Relaxed structures: Fmmm Cs2P3(111) on Fd-3m Ge(111)

2 cells of Cs2P3(111) on 8 of Ge(111), with [1-10] along [1-21]; the film is strained by +1.4% and −3.1% in the plane and +0.8% along its normal. The learned potential PET-MAD placed the film on the substrate, for up to three pairs of terminations. DFT then relaxed up to 6 Å on each side of the interface, with the rest of the substrate held and the rest of the film rigid, and the same atoms of each slab alone.

The interface (32 Cs, 112 Ge, 8 H and 48 P atoms), relaxed in r2SCAN+rVV10:
200
Lattice="0 6.9296 0 -16.0032 0 0 0 0 60.48" pbc="T T F"
H -13.992 1.156 6.797
H -9.992 1.156 6.797
H -5.991 1.156 6.797
H -1.99 1.156 6.797
H -15.993 4.621 6.797
H -11.992 4.621 6.797
H -7.991 4.621 6.797
H -3.99 4.621 6.797
Ge -13.994 1.157 8.339
Ge -9.993 1.157 8.339
Ge -5.992 1.157 8.339
Ge -1.992 1.157 8.339
Ge -15.995 4.622 8.339
Ge -11.994 4.622 8.339
Ge -7.993 4.622 8.339
Ge -3.992 4.622 8.339
Ge -15.995 2.312 9.118
Ge -11.994 2.312 9.118
Ge -7.994 2.312 9.118
Ge -3.993 2.312 9.118
Ge -13.995 5.776 9.118
Ge -9.994 5.776 9.118
Ge -5.993 5.776 9.118
Ge -1.992 5.776 9.118
Ge -15.996 2.311 11.563
Ge -11.995 2.311 11.563
Ge -7.994 2.311 11.563
Ge -3.993 2.311 11.563
Ge -13.995 5.775 11.563
Ge -9.995 5.775 11.563
Ge -5.994 5.775 11.563
Ge -1.993 5.775 11.563
Ge -15.996 0.001 12.385
Ge -11.995 0.001 12.385
Ge -7.995 0.001 12.385
Ge -3.994 0.001 12.385
Ge -13.996 3.465 12.385
Ge -9.995 3.465 12.385
Ge -5.994 3.465 12.385
Ge -1.994 3.465 12.385
Ge -12.002 0 14.834
Ge -8.002 0 14.834
Ge -4.001 0 14.834
Ge 0 0 14.834
Ge -14.003 3.465 14.834
Ge -10.002 3.465 14.834
Ge -6.001 3.465 14.834
Ge -2 3.465 14.834
Ge -14.003 1.155 15.651
Ge -10.002 1.155 15.651
Ge -6.001 1.155 15.651
Ge -2 1.155 15.651
Ge -12.002 4.62 15.651
Ge -8.002 4.62 15.651
Ge -4.001 4.62 15.651
Ge 0 4.62 15.651
Ge -14.003 1.155 18.101
Ge -10.002 1.155 18.101
Ge -6.001 1.155 18.101
Ge -2 1.155 18.101
Ge -12.002 4.62 18.101
Ge -8.002 4.62 18.101
Ge -4.001 4.62 18.101
Ge 0 4.62 18.101
Ge -12.002 2.31 18.917
Ge -8.002 2.31 18.917
Ge -4.001 2.31 18.917
Ge 0 2.31 18.917
Ge -14.003 5.775 18.917
Ge -10.002 5.775 18.917
Ge -6.001 5.775 18.917
Ge -2 5.775 18.917
Ge -12.002 2.31 21.367
Ge -8.002 2.31 21.367
Ge -4.001 2.31 21.367
Ge 0 2.31 21.367
Ge -14.003 5.775 21.367
Ge -10.002 5.775 21.367
Ge -6.001 5.775 21.367
Ge -2 5.775 21.367
Ge -12.002 0 22.184
Ge -8.002 0 22.184
Ge -4.001 0 22.184
Ge 0 0 22.184
Ge -14.003 3.465 22.184
Ge -10.002 3.465 22.184
Ge -6.001 3.465 22.184
Ge -2 3.465 22.184
Ge -11.997 0.004 24.626
Ge -7.984 0.006 24.609
Ge -0.009 0.003 24.65
Ge -14.024 3.471 24.63
Ge -10.004 3.474 24.628
Ge -5.982 3.458 24.625
Ge -3.937 0.005 24.658
Ge -2.035 3.455 24.674
Ge -13.999 1.147 25.403
Ge -5.978 1.129 25.41
Ge -9.978 1.155 25.411
Ge -12.024 4.621 25.412
Ge -7.986 4.621 25.385
Ge -4.032 4.633 25.506
Ge -0.01 4.615 25.468
Ge -1.957 1.166 25.582
Ge -8.096 4.626 27.85
Ge -10.146 1.005 27.892
Ge -5.916 1.105 27.898
Ge -13.888 1.164 27.869
Ge -11.948 4.507 27.879
Ge -8.064 2.198 27.991
Ge -4.011 4.507 27.968
Ge -0.162 4.622 27.979
Ge -2.061 1.073 28.089
Ge -14.006 5.698 28.338
Ge -15.899 2.265 28.771
Ge -6.072 5.704 28.757
Ge -10.024 5.668 28.889
Ge -4.048 2.245 28.99
Ge -11.985 2.295 28.951
Ge -2.153 5.711 29.019
P -14.885 2.102 31.163
P -6.372 5.692 31.238
Cs -7.731 2.261 31.301
Cs -15.934 5.579 31.544
Cs -11.887 6.771 31.509
P -13.256 3.389 31.848
P -8.488 5.834 31.845
P -4.95 0.253 31.948
Cs -3.578 3.773 31.921
P -0.683 2.051 32.358
P -13.532 4.477 33.74
P -5.44 1.161 33.842
P -8.82 6.705 33.821
P -0.891 3.213 34.151
Cs -10.261 3.324 34.447
Cs -14.056 1.148 34.721
P -7.405 1.137 34.68
Cs -6.113 4.742 34.735
Cs -2.268 6.751 34.683
P -15.329 4.448 34.869
Cs -5.038 1.603 37.474
Cs -13.04 5.067 37.474
P -11.781 1.706 37.599
P -3.78 5.17 37.599
Cs -0.914 3.016 37.676
Cs -8.915 6.481 37.676
P -10.249 2.988 38.376
P -2.248 6.453 38.376
P -13.716 1.669 38.503
P -5.714 5.134 38.503
P -2.694 0.803 40.043
P -10.696 4.267 40.043
P -14.167 2.947 40.172
P -6.165 6.412 40.172
Cs -7.493 2.907 40.868
Cs -15.495 6.372 40.868
P -4.627 0.754 40.959
P -12.629 4.219 40.959
Cs -11.373 0.871 41.069
Cs -3.371 4.336 41.069
Cs -2.268 1.274 43.75
Cs -10.27 4.739 43.75
P -9.012 1.378 43.875
P -1.01 4.843 43.875
Cs -14.147 2.688 43.953
Cs -6.146 6.153 43.953
P -7.48 2.66 44.653
P -15.482 6.125 44.653
P -10.946 1.341 44.78
P -2.944 4.806 44.78
P -15.928 0.475 46.319
P -7.926 3.939 46.319
P -11.397 2.619 46.448
P -3.396 6.083 46.448
Cs -4.723 2.579 47.144
Cs -12.725 6.044 47.144
P -1.858 0.426 47.235
P -9.859 3.891 47.235
Cs -8.603 0.543 47.346
Cs -0.602 4.008 47.346
Cs -15.496 0.884 50.006
Cs -7.495 4.349 50.006
P -6.258 1.01 50.112
P -14.259 4.475 50.112
Cs -11.407 2.274 50.171
Cs -3.405 5.738 50.171
P -4.71 2.232 50.967
P -12.712 5.697 50.967
P -8.178 0.92 51.067
P -0.176 4.385 51.067
P -13.196 0.059 52.618
P -5.195 3.523 52.618
P -8.672 2.277 52.66
P -0.671 5.742 52.66
Cs -1.927 2.295 53.373
Cs -9.928 5.759 53.373
P -7.116 3.447 53.548
P -15.118 6.912 53.548
Cs -5.868 0.09 53.612
Cs -13.87 3.555 53.612

The strained slab of Fmmm Cs2P3(111) alone (32 Cs and 48 P atoms), relaxed in r2SCAN+rVV10:
80
Lattice="0 6.9296 0 -16.0032 0 0 0 0 35.84" pbc="T T F"
Cs -7.721 1.983 6.789
P -14.513 2.119 6.775
Cs -15.722 5.446 6.788
P -6.512 5.584 6.778
Cs -3.672 3.27 6.968
Cs -11.674 6.735 6.962
P -0.429 2.016 7.736
P -12.951 3.303 7.665
P -8.433 5.484 7.735
P -4.95 6.769 7.667
P -5.425 1.173 9.293
P -13.425 4.638 9.29
P -0.915 3.335 9.372
P -8.919 6.801 9.373
P -7.371 1.122 10.218
Cs -10.209 3.301 10.159
P -15.37 4.584 10.217
Cs -2.206 6.764 10.158
Cs -14.122 1.244 10.305
Cs -6.126 4.711 10.307
Cs -5.009 1.571 12.983
Cs -13.01 5.036 12.983
P -11.752 1.674 13.107
P -3.751 5.139 13.107
Cs -0.884 2.985 13.185
Cs -8.886 6.449 13.185
P -10.22 2.957 13.885
P -2.218 6.422 13.885
P -13.686 1.638 14.012
P -5.684 5.103 14.012
P -2.665 0.771 15.551
P -10.666 4.236 15.551
P -14.137 2.915 15.68
P -6.136 6.38 15.68
Cs -7.464 2.876 16.377
Cs -15.465 6.341 16.377
P -4.598 0.723 16.468
P -12.599 4.188 16.468
Cs -11.343 0.839 16.578
Cs -3.342 4.304 16.578
Cs -2.239 1.243 19.259
Cs -10.241 4.708 19.259
P -8.982 1.346 19.384
P -0.981 4.811 19.384
Cs -14.118 2.657 19.461
Cs -6.116 6.121 19.461
P -7.45 2.629 20.162
P -15.452 6.094 20.162
P -10.916 1.31 20.288
P -2.915 4.774 20.288
P -15.898 0.443 21.828
P -7.897 3.908 21.828
P -11.368 2.587 21.957
P -3.366 6.052 21.957
P -1.828 0.395 22.744
Cs -4.694 2.548 22.653
P -9.83 3.86 22.744
Cs -12.696 6.013 22.653
Cs -8.574 0.511 22.854
Cs -0.572 3.976 22.854
Cs -15.467 0.852 25.515
Cs -7.465 4.317 25.515
P -6.228 0.979 25.621
P -14.23 4.444 25.621
Cs -11.377 2.242 25.68
Cs -3.376 5.707 25.68
P -4.681 2.201 26.476
P -12.682 5.665 26.476
P -8.148 0.889 26.576
P -0.147 4.354 26.576
P -13.167 0.027 28.127
P -5.165 3.492 28.127
P -8.643 2.246 28.169
P -0.641 5.71 28.169
Cs -1.897 2.263 28.882
Cs -9.899 5.728 28.882
Cs -5.838 0.059 29.12
P -7.087 3.415 29.056
Cs -13.84 3.524 29.12
P -15.088 6.88 29.056
